Relaxed structures: Immm Rb2PtS2(011) on P21/m ZrS3(001)

5 cells of Rb2PtS2(011) on 6 of ZrS3(001), with [5-11] along [2-10]; the film is strained by +3.3% and −2.1% in the plane and −0.4% along its normal. The learned potential PET-MAD placed the film on the substrate, for up to three pairs of terminations. DFT then relaxed up to 6 Å on each side of the interface, with the rest of the substrate held and the rest of the film rigid, and the same atoms of each slab alone.

The interface (20 Pt, 40 Rb, 148 S and 36 Zr atoms), relaxed in r2SCAN+rVV10:
244
Lattice="3.6367 10.2858 0 -10.9101 0 0 0 0 61.44" pbc="T T F"
S -10.007 1.978 6.834
S -6.37 1.978 6.834
S -2.734 1.978 6.834
S -6.364 5.057 6.827
S -2.727 5.057 6.827
S 0.91 5.057 6.827
S -6.37 7.121 6.834
S -2.734 7.121 6.834
S 0.903 7.121 6.834
S -6.364 10.2 6.827
S -2.727 10.2 6.827
S 0.91 10.2 6.827
Zr -8.184 0.947 8.403
Zr -4.548 0.947 8.403
Zr -0.911 0.947 8.403
Zr -8.184 6.089 8.403
Zr -4.548 6.089 8.403
Zr -0.911 6.089 8.403
S -8.183 3.518 9.315
S -4.546 3.518 9.315
S -0.909 3.518 9.315
S -4.546 8.661 9.315
S -0.909 8.661 9.315
S 2.728 8.661 9.315
S -10.002 0.942 10.267
S -6.365 0.942 10.267
S -2.728 0.942 10.267
S -6.365 6.085 10.267
S -2.728 6.085 10.267
S 0.908 6.085 10.267
Zr -6.364 3.515 11.178
Zr -2.728 3.515 11.178
Zr 0.909 3.515 11.178
Zr -6.364 8.658 11.178
Zr -2.728 8.658 11.178
Zr 0.909 8.658 11.178
S -8.183 2.474 12.738
S -4.546 2.474 12.738
S -0.909 2.474 12.738
S -8.183 7.617 12.738
S -4.546 7.617 12.738
S -0.909 7.617 12.738
S -8.183 4.537 12.758
S -4.546 4.537 12.758
S -0.909 4.537 12.758
S -4.546 9.68 12.758
S -0.909 9.68 12.758
S 2.728 9.68 12.758
S -10.001 1.086 15.778
S -6.364 1.086 15.778
S -2.728 1.086 15.778
S -6.364 3.149 15.798
S -2.728 3.149 15.798
S 0.909 3.149 15.798
S -6.364 6.229 15.778
S -2.728 6.229 15.778
S 0.909 6.229 15.778
S -6.364 8.292 15.798
S -2.727 8.292 15.798
S 0.909 8.292 15.798
Zr -8.183 2.108 17.358
Zr -4.546 2.108 17.358
Zr -0.909 2.108 17.358
Zr -8.183 7.251 17.358
Zr -4.546 7.251 17.358
Zr -0.909 7.251 17.358
S -8.183 4.681 18.255
S -4.546 4.681 18.255
S -0.909 4.681 18.255
S -4.546 9.824 18.255
S -0.909 9.824 18.255
S 2.728 9.824 18.255
S -10.001 2.108 19.228
S -6.364 2.108 19.228
S -2.728 2.108 19.228
S -6.364 7.251 19.228
S -2.728 7.251 19.228
S 0.909 7.251 19.228
Zr -6.364 4.681 20.125
Zr -2.728 4.681 20.125
Zr 0.909 4.681 20.125
Zr -6.364 9.823 20.125
Zr -2.728 9.823 20.125
Zr 0.909 9.823 20.125
S -8.183 0.56 21.704
S -4.546 0.56 21.704
S -0.909 0.56 21.704
S -8.183 3.64 21.684
S -4.546 3.64 21.684
S -0.909 3.64 21.684
S -8.183 5.703 21.704
S -4.546 5.703 21.704
S -0.909 5.703 21.704
S -4.546 8.783 21.684
S -0.909 8.783 21.684
S 2.728 8.783 21.684
S -10.001 2.251 24.724
S -6.364 2.251 24.724
S -2.728 2.251 24.724
S -6.364 4.315 24.744
S -2.728 4.315 24.744
S 0.909 4.315 24.744
S -6.364 7.394 24.724
S -2.728 7.394 24.724
S 0.909 7.394 24.724
S -6.364 9.458 24.744
S -2.728 9.458 24.744
S 0.909 9.458 24.744
Zr -8.183 3.274 26.304
Zr -4.546 3.274 26.304
Zr -0.909 3.274 26.304
Zr -4.546 8.417 26.304
Zr -0.909 8.417 26.304
Zr 2.727 8.417 26.304
S -8.194 0.702 27.2
S -4.555 0.699 27.208
S -0.918 0.705 27.201
S -8.174 5.848 27.207
S -4.528 5.85 27.202
S -0.902 5.841 27.204
S -6.363 3.274 28.178
S -2.724 3.271 28.186
S 0.906 3.273 28.185
S -6.365 8.417 28.184
S -2.727 8.415 28.185
S 0.91 8.414 28.186
Zr -10.014 0.702 29.064
Zr -6.392 0.705 29.058
Zr -2.73 0.69 29.058
Zr -2.71 5.84 29.072
Zr 0.912 5.848 29.06
Zr -6.335 5.853 29.052
S -4.562 1.765 30.617
S -8.144 4.769 30.599
S -4.537 4.81 30.649
S -0.895 6.9 30.641
S -4.577 9.937 30.634
S -8.203 1.719 30.675
S -0.932 1.727 30.659
S -0.878 4.831 30.699
S -8.17 6.849 30.698
S -4.512 6.883 30.679
S 2.719 9.942 30.656
S -0.935 9.967 30.694
Rb -3.064 9.028 33.49
Rb -6.184 7.182 33.613
Rb -1.058 3.058 33.729
Rb -9.1 5.101 33.722
Rb -3.911 0.981 33.78
S -9.948 0.208 34.296
S -7.036 2.238 34.32
S -4.133 4.316 34.329
S 1.682 8.423 34.33
S -1.21 6.342 34.359
Pt -9.046 2.006 35.516
Pt -6.143 4.062 35.517
Pt -3.236 6.118 35.539
Pt 2.599 10.231 35.526
Pt -0.312 8.168 35.55
S -0.153 1.775 36.722
S -8.157 3.829 36.723
S -5.269 5.902 36.71
S -2.343 7.949 36.731
S 0.587 9.994 36.75
Rb -6.165 0.991 37.275
Rb -3.259 3.064 37.302
Rb -0.341 5.113 37.31
Rb -8.337 7.177 37.294
Rb -5.422 9.23 37.257
Rb -1.457 0.53 39.54
Rb -9.457 2.587 39.54
Rb -6.548 4.645 39.54
Rb -3.639 6.702 39.54
Rb -0.729 8.759 39.54
S -4.566 1.83 40.072
S -1.657 3.887 40.072
S 1.253 5.944 40.072
S -6.748 8.001 40.072
S -3.839 10.058 40.072
Pt -6.557 1.56 41.314
Pt -3.647 3.617 41.314
Pt -0.738 5.675 41.314
Pt 2.171 7.732 41.314
Pt -5.829 9.789 41.314
S -8.551 1.293 42.548
S -5.641 3.35 42.548
S -2.732 5.407 42.548
S 0.177 7.465 42.548
S 3.087 9.522 42.548
Rb -3.661 0.54 43.084
Rb -0.752 2.598 43.084
Rb -8.753 4.655 43.084
Rb -5.843 6.712 43.084
Rb -2.934 8.769 43.084
Rb -9.857 0.066 45.349
Rb -6.947 2.123 45.349
Rb -4.038 4.18 45.349
Rb -1.129 6.237 45.349
Rb 1.781 8.295 45.349
S -2.056 1.365 45.881
S 0.854 3.423 45.881
S -7.147 5.48 45.881
S -4.238 7.537 45.881
S -1.329 9.594 45.881
Pt -4.046 1.096 47.123
Pt -1.137 3.153 47.123
Pt 1.772 5.21 47.123
Pt -6.228 7.268 47.123
Pt -3.319 9.325 47.123
S -6.04 0.829 48.357
S -3.131 2.886 48.357
S -0.222 4.943 48.357
S -8.223 7 48.357
S -5.313 9.058 48.357
Rb -1.151 0.076 48.894
Rb -9.152 2.133 48.894
Rb -6.242 4.191 48.894
Rb -3.333 6.248 48.894
Rb -0.424 8.305 48.894
Rb -4.449 1.656 51.116
Rb -1.54 3.713 51.116
Rb 1.37 5.771 51.116
Rb -6.631 7.828 51.116
Rb -3.722 9.885 51.116
S -10.467 0.906 51.715
S -7.558 2.964 51.715
S -4.649 5.021 51.715
S -1.739 7.078 51.715
S 1.17 9.135 51.715
Pt -1.58 0.685 52.924
Pt -9.581 2.742 52.924
Pt -6.672 4.799 52.924
Pt -3.762 6.856 52.924
Pt -0.853 8.913 52.924
S -3.584 0.432 54.145
S -0.675 2.49 54.145
S -8.675 4.547 54.145
S -5.766 6.604 54.145
S -2.857 8.661 54.145
Rb -6.655 1.688 54.618
Rb -3.746 3.745 54.618
Rb -0.837 5.803 54.618
Rb 2.073 7.86 54.618
Rb -5.928 9.917 54.618

The strained slab of Immm Rb2PtS2(011) alone (20 Pt, 40 Rb and 40 S atoms), relaxed in r2SCAN+rVV10:
100
Lattice="3.6367 10.2858 0 -10.9101 0 0 0 0 34.56" pbc="T T F"
Rb -3.943 0.954 6.908
Rb -1.034 3.012 6.908
Rb -9.035 5.069 6.908
Rb -6.125 7.126 6.908
Rb -3.216 9.183 6.908
S -9.933 0.166 7.329
S -7.023 2.224 7.329
S -4.114 4.281 7.329
S -1.205 6.338 7.329
S 1.705 8.395 7.329
Pt -9.025 1.969 8.562
Pt -6.116 4.027 8.562
Pt -3.207 6.084 8.562
Pt -0.297 8.141 8.562
Pt 2.612 10.198 8.562
S -0.133 1.737 9.788
S -8.133 3.794 9.788
S -5.224 5.851 9.788
S -2.315 7.908 9.788
S 0.595 9.966 9.788
Rb -6.167 1.007 10.374
Rb -3.257 3.065 10.374
Rb -0.348 5.122 10.374
Rb -8.349 7.179 10.374
Rb -5.44 9.236 10.374
Rb -1.449 0.518 12.604
Rb -9.45 2.575 12.604
Rb -6.54 4.632 12.604
Rb -3.631 6.689 12.604
Rb -0.722 8.746 12.604
S -4.559 1.817 13.136
S -1.649 3.874 13.136
S 1.26 5.931 13.136
S -6.741 7.989 13.136
S -3.831 10.046 13.136
Pt -6.549 1.548 14.378
Pt -3.64 3.605 14.378
Pt -0.73 5.662 14.378
Pt 2.179 7.719 14.378
Pt -5.822 9.776 14.378
S -8.543 1.281 15.612
S -5.634 3.338 15.612
S -2.724 5.395 15.612
S 0.185 7.452 15.612
S 3.095 9.509 15.612
Rb -3.654 0.528 16.149
Rb -0.744 2.585 16.149
Rb -8.745 4.642 16.149
Rb -5.836 6.699 16.149
Rb -2.926 8.756 16.149
Rb -9.849 0.054 18.414
Rb -6.94 2.111 18.414
Rb -4.03 4.168 18.414
Rb -1.121 6.225 18.414
Rb 1.789 8.282 18.414
S -2.048 1.353 18.945
S 0.861 3.41 18.945
S -7.14 5.467 18.945
S -4.23 7.524 18.945
S -1.321 9.582 18.945
Pt -4.039 1.083 20.188
Pt -1.129 3.141 20.188
Pt 1.78 5.198 20.188
Pt -6.221 7.255 20.188
Pt -3.311 9.312 20.188
S -6.033 0.816 21.422
S -3.123 2.873 21.422
S -0.214 4.931 21.422
S -8.215 6.988 21.422
S -5.305 9.045 21.422
Rb -1.143 0.064 21.958
Rb -9.144 2.121 21.958
Rb -6.235 4.178 21.958
Rb -3.325 6.235 21.958
Rb -0.416 8.292 21.958
Rb -4.441 1.644 24.18
Rb -1.532 3.701 24.18
Rb 1.377 5.758 24.18
Rb -6.623 7.815 24.18
Rb -3.714 9.872 24.18
S -10.46 0.894 24.779
S -7.55 2.951 24.779
S -4.641 5.008 24.779
S -1.732 7.065 24.779
S 1.178 9.122 24.779
Pt -1.573 0.672 25.988
Pt -9.573 2.729 25.988
Pt -6.664 4.786 25.988
Pt -3.755 6.843 25.988
Pt -0.845 8.901 25.988
S -3.576 0.42 27.21
S -0.667 2.477 27.21
S -8.668 4.534 27.21
S -5.758 6.591 27.21
S -2.849 8.648 27.21
Rb -6.648 1.676 27.682
Rb -3.738 3.733 27.682
Rb -0.829 5.79 27.682
Rb 2.08 7.847 27.682
Rb -5.92 9.904 27.682
